Relaxed surfaces of Sr3IrO6 (P21/c)

Miller indices refer to the conventional cell with roughly a = 5.8 Å, b = 6.1 Å, c = 10.1 Å, beta = 124.6°. A slab's termination, or an adsorbate's site, needn't be the most stable one. Unless it was free, the lattice is the bulk crystal's, which may come from another functional.

A (011) slab (6 Ir, 36 O and 18 Sr atoms), relaxed in r2SCAN with the first 22 atoms held:
60
Lattice="5.8171 0 0 -0.0592 10.3045 0 0 0 30.0977" pbc="T T F"
Sr 0 3.558 12.599
Sr 2.879 8.71 12.599
O 0.95 9.958 13.455
Sr 2.834 1.665 13.572
O 2.318 6.664 13.774
O 4.471 5.016 13.961
O 1.929 3.985 14.051
Sr 5.713 7.199 14.098
O 5.256 1.808 14.181
O 4.225 9.554 14.407
Ir 0.03 0.184 15.049
Ir 2.909 5.336 15.049
O 1.592 1.119 15.69
O 0.561 8.865 15.917
Sr 0.104 3.474 16
O 3.888 6.688 16.047
O 1.346 5.657 16.136
O 3.499 4.008 16.324
Sr 2.983 9.008 16.525
O 4.868 0.715 16.643
Sr 2.938 1.963 17.498
Sr 0 7.115 17.498
Sr 0.453 0.482 8.002
O 1.868 2.498 8.698
O 1.076 6.326 8.652
O 4.509 1.525 9.01
Sr 2.967 8.038 8.991
O 5.422 8.626 9.069
Sr 5.597 3.862 9.223
O 4.272 6.037 9.413
O 2.096 10.302 9.44
Ir 2.9 1.696 10.11
Ir 0.023 6.944 10.062
O 3.78 3.251 10.911
O 1.56 7.765 10.902
O 0.452 5.322 11.083
Sr 0.056 10.1 11.181
O 1.387 1.993 11.286
O 3.674 0.588 11.51
Sr 2.95 5.479 11.569
O 4.744 7.615 11.57
O 1.176 3.382 18.521
Sr 2.788 5.335 18.485
O 2.533 0.069 18.88
O 1.867 7.659 18.894
O 4.483 8.484 18.891
O 5.159 5.336 19.108
Sr 0.017 0.355 19.211
O 4.468 2.616 19.197
Ir -0.016 3.738 20.021
Ir 2.934 8.863 20.05
Sr 0.024 7.251 20.688
O 0.702 2.234 20.901
O 1.281 4.954 20.851
Sr 3.075 1.822 21.015
O 1.392 9.253 21.038
O 4.079 10 21.03
O 3.416 7.333 21.182
O 4.498 3.994 21.474
Sr 2.957 5.426 22.28
